Relaxed crystal structures

La3CBr5 (C2/c), relaxed in r2SCAN+rVV10:
{"group": "C2/c", "cell": {"a": 14.188, "b": 10.874, "c": 14.583, "beta": 106.74}, "sites": [["La", "8f", 0.1397, 0.477, 0.406], ["La", "8f", 0.1488, 0.1388, 0.1748], ["La", "8f", 0.1516, 0.1671, 0.9124], ["C", "8f", 0.2463, 0.359, 0.9208], ["Br", "4a", 0, 0, 0], ["Br", "4e", 0, 0.3033, 0.25], ["Br", "4e", 0, 0.642, 0.25], ["Br", "4e", 0, 0.9777, 0.25], ["Br", "8f", 0.0394, 0.341, 0.019], ["Br", "8f", 0.228, 0.1108, 0.4069], ["Br", "8f", 0.2394, 0.123, 0.7282]]}

La(CN2)Cl (P21/m), relaxed in r2SCAN+rVV10:
{"group": "P2_1/m", "cell": {"a": 5.321, "b": 4.023, "c": 7.529, "beta": 100.64}, "sites": [["La", "2e", 0.6778, 0.25, 0.2366], ["N", "2e", 0.931, 0.75, 0.1578], ["C", "2e", 0.153, 0.75, 0.1409], ["N", "2e", 0.3782, 0.75, 0.1195], ["Cl", "2e", 0.7565, 0.75, 0.5447]]}

La2(CN2)3 (C2/m), relaxed in r2SCAN+rVV10:
{"group": "C2/m", "cell": {"a": 15.065, "b": 4.056, "c": 5.365, "beta": 96.27}, "sites": [["La", "4i", 0.1351, 0, 0.5753], ["C", "2a", 0, 0, 0], ["N", "4i", 0.0112, 0, 0.2296], ["C", "4i", 0.1721, 0.5, 0.0961], ["N", "4i", 0.1887, 0.5, 0.3276], ["N", "4i", 0.1585, 0.5, 0.869]]}

LaCBr (C2/m), relaxed in r2SCAN+rVV10:
{"group": "C2/m", "cell": {"a": 7.424, "b": 4.075, "c": 10.154, "beta": 100.68}, "sites": [["La", "4i", 0.4106, 0, 0.1547], ["C", "4i", 0.0847, 0, 0.0341], ["Br", "4i", 0.7982, 0, 0.3472]]}

LaCBr (C2/m), relaxed in r2SCAN:
{"group": "C2/m", "cell": {"a": 7.468, "b": 4.093, "c": 10.476, "beta": 100.46}, "sites": [["La", "4i", 0.4079, 0, 0.1501], ["C", "4i", 0.0841, 0, 0.0326], ["Br", "4i", 0.7946, 0, 0.3369]]}

La(CN2)I (P21/m), relaxed in r2SCAN+rVV10:
{"group": "P2_1/m", "cell": {"a": 5.41, "b": 3.916, "c": 11.431, "beta": 105.57}, "sites": [["La", "2e", 0.6961, 0.25, 0.1637], ["N", "2e", 0.9775, 0.75, 0.1329], ["C", "2e", 0.176, 0.75, 0.1024], ["N", "2e", 0.3782, 0.75, 0.0711], ["I", "2e", 0.6744, 0.75, 0.3824]]}

LaC3OI (P-3m1), relaxed in r2SCAN+rVV10:
{"group": "P-3m1", "cell": {"a": 4.23, "c": 14.496}, "sites": [["La", "2d", "1/3", "2/3", 0.1012], ["O", "2d", "1/3", "2/3", 0.9404], ["I", "2c", 0, 0, 0.2537], ["C", "6h", 0.3334, 0, 0.5]]}

La3(CN2)4I (P21/m), relaxed in r2SCAN+rVV10:
{"group": "P2_1/m", "cell": {"a": 5.382, "b": 3.988, "c": 26.091, "beta": 92.93}, "sites": [["La", "2e", 0.1266, 0.25, 0.0667], ["La", "2e", 0.0964, 0.25, 0.222], ["La", "2e", 0.3424, 0.75, 0.3577], ["C", "2e", 0.6317, 0.75, 0.0447], ["N", "2e", 0.8544, 0.75, 0.0348], ["N", "2e", 0.4118, 0.75, 0.0529], ["C", "2e", 0.6118, 0.25, 0.1444], ["N", "2e", 0.388, 0.25, 0.1511], ["N", "2e", 0.8355, 0.25, 0.1377], ["C", "2e", 0.5899, 0.75, 0.2451], ["N", "2e", 0.3685, 0.75, 0.2563], ["N", "2e", 0.808, 0.75, 0.2355], ["C", "2e", 0.8488, 0.25, 0.3327], ["N", "2e", 0.0688, 0.25, 0.3211], ["N", "2e", 0.6323, 0.25, 0.3439], ["I", "2e", 0.2293, 0.25, 0.4504]]}

La3(CN2)4Br (P21/m), relaxed in r2SCAN+rVV10:
{"group": "P2_1/m", "cell": {"a": 5.367, "b": 4.061, "c": 22.626, "beta": 89.28}, "sites": [["La", "2e", 0.1068, 0.25, 0.0759], ["La", "2e", 0.0296, 0.25, 0.2547], ["La", "2e", 0.2522, 0.75, 0.4069], ["C", "2e", 0.6173, 0.75, 0.0516], ["N", "2e", 0.8442, 0.75, 0.0406], ["N", "2e", 0.3939, 0.75, 0.0605], ["C", "2e", 0.568, 0.25, 0.1653], ["N", "2e", 0.3415, 0.25, 0.1729], ["N", "2e", 0.7943, 0.25, 0.1578], ["C", "2e", 0.515, 0.75, 0.2788], ["N", "2e", 0.2887, 0.75, 0.2911], ["N", "2e", 0.7373, 0.75, 0.2689], ["C", "2e", 0.7485, 0.25, 0.3765], ["N", "2e", -0.0216, 0.25, 0.3712], ["N", "2e", 0.5226, 0.25, 0.3805], ["Br", "2e", 0.2474, 0.25, 0.5166]]}

La3(CN2)4I (P21/m), relaxed in r2SCAN+rVV10:
{"group": "P2_1/m", "cell": {"a": 5.399, "b": 4.093, "c": 23.081, "beta": 88.96}, "sites": [["La", "2e", 0.108, 0.25, 0.0737], ["La", "2e", 0.0308, 0.25, 0.2485], ["La", "2e", 0.2548, 0.75, 0.3963], ["C", "2e", 0.6175, 0.75, 0.0505], ["N", "2e", 0.844, 0.75, 0.0402], ["N", "2e", 0.3947, 0.75, 0.0586], ["C", "2e", 0.5693, 0.25, 0.1612], ["N", "2e", 0.3437, 0.25, 0.1682], ["N", "2e", 0.7948, 0.25, 0.1542], ["C", "2e", 0.5168, 0.75, 0.2716], ["N", "2e", 0.2908, 0.75, 0.2832], ["N", "2e", 0.7385, 0.75, 0.2624], ["C", "2e", 0.749, 0.25, 0.3674], ["N", "2e", -0.0221, 0.25, 0.3622], ["N", "2e", 0.524, 0.25, 0.3713], ["I", "2e", 0.2484, 0.25, 0.5216]]}

La2O2(CN2) (Fmmm), relaxed in r2SCAN+rVV10:
{"group": "Fmmm", "cell": {"a": 5.825, "b": 6.052, "c": 12.565}, "sites": [["La", "8i", 0, 0, 0.3431], ["O", "8f", 0.25, 0.25, 0.25], ["C", "4a", 0, 0, 0], ["N", "8g", 0.2109, 0, 0]]}

La8(CN2)11I2 (C2/m), relaxed in r2SCAN+rVV10:
{"group": "C2/m", "cell": {"a": 67.101, "b": 4.003, "c": 5.378, "beta": 90.87}, "sites": [["La", "4i", 0.0302, 0, 0.4723], ["La", "4i", 0.0819, 0.5, 0.7025], ["La", "4i", 0.1422, 0.5, 0.6448], ["La", "4i", 0.1948, 0, 0.867], ["C", "2a", 0, 0, 0], ["N", "4i", 0.0025, 0, 0.7748], ["C", "4i", 0.0387, 0.5, 0.9637], ["N", "4i", 0.0425, 0.5, 0.739], ["N", "4i", 0.0355, 0.5, 0.1853], ["C", "4i", 0.0734, 0, 0.2112], ["N", "4i", 0.0696, 0, 0.4359], ["N", "4i", 0.0765, 0, 0.9897], ["C", "4i", 0.112, 0.5, 0.1739], ["N", "4i", 0.1146, 0.5, 0.9489], ["N", "4i", 0.1094, 0.5, 0.3989], ["C", "4i", 0.1511, 0, 0.1344], ["N", "4i", 0.1554, 0, 0.9108], ["N", "4i", 0.1474, 0, 0.3544], ["C", "4i", 0.1851, 0.5, 0.3775], ["N", "4i", 0.1806, 0.5, 0.5998], ["N", "4i", 0.1894, 0.5, 0.1588], ["I", "4i", 0.2308, 0.5, 0.7381]]}

La2(CN2)3 (R-3c), relaxed in r2SCAN+rVV10:
{"group": "R-3c", "cell": {"a": 6.946, "c": 30.313}, "sites": [["La", "12c", 0, 0, 0.3398], ["C", "18e", 0.2788, 0, 0.25], ["N", "36f", 0.2389, 0.9232, 0.2874]]}

La8(CN2)11I2 (C2/m), relaxed in r2SCAN+rVV10:
{"group": "C2/m", "cell": {"a": 61.187, "b": 4.084, "c": 5.39, "beta": 87.64}, "sites": [["La", "4i", 0.033, 0, 0.4526], ["La", "4i", 0.0888, 0.5, 0.6522], ["La", "4i", 0.1549, 0.5, 0.5565], ["La", "4i", 0.2108, 0, 0.765], ["C", "2a", 0, 0, 0], ["N", "4i", 0.0026, 0, 0.7734], ["C", "4i", 0.0419, 0.5, 0.9403], ["N", "4i", 0.0458, 0.5, 0.7125], ["N", "4i", 0.0388, 0.5, 0.1641], ["C", "4i", 0.08, 0, 0.1645], ["N", "4i", 0.0761, 0, 0.3923], ["N", "4i", 0.0831, 0, 0.9406], ["C", "4i", 0.1219, 0.5, 0.1042], ["N", "4i", 0.1245, 0.5, 0.8776], ["N", "4i", 0.1192, 0.5, 0.3307], ["C", "4i", 0.1636, 0, 0.0399], ["N", "4i", 0.1681, 0, 0.8126], ["N", "4i", 0.1601, 0, 0.2628], ["C", "4i", 0.1998, 0.5, 0.2624], ["N", "4i", 0.1978, 0.5, 0.4921], ["N", "4i", 0.2013, 0.5, 0.0367], ["I", "4i", 0.2582, 0.5, 0.7463]]}

La8(CN2)11I2 (Imm2), relaxed in r2SCAN+rVV10:
{"group": "Imm2", "cell": {"a": 61.123, "b": 4.087, "c": 5.394}, "sites": [["La", "4c", 0.0332, 0, 0.468], ["La", "4c", 0.0889, 0.5, 0.6997], ["La", "4c", 0.1549, 0.5, 0.6365], ["La", "4c", 0.2108, 0, 0.8714], ["C", "2a", 0, 0, 0.9733], ["N", "2a", 0, 0, 0.7455], ["N", "2a", 0, 0, 0.1997], ["C", "4c", 0.0424, 0.5, 0.9658], ["N", "4c", 0.0455, 0.5, 0.7384], ["N", "4c", 0.0401, 0.5, 0.1893], ["C", "4c", 0.0802, 0, 0.2082], ["N", "4c", 0.0764, 0, 0.4342], ["N", "4c", 0.0832, 0, 0.9856], ["C", "4c", 0.1219, 0.5, 0.1682], ["N", "4c", 0.1246, 0.5, 0.9429], ["N", "4c", 0.1193, 0.5, 0.3933], ["C", "4c", 0.1637, 0, 0.1241], ["N", "4c", 0.1681, 0, 0.8989], ["N", "4c", 0.1602, 0, 0.3452], ["C", "4c", 0.1998, 0.5, 0.3636], ["N", "4c", 0.1979, 0.5, 0.5923], ["N", "4c", 0.2013, 0.5, 0.1387], ["I", "4c", 0.2582, 0.5, 0.8739]]}
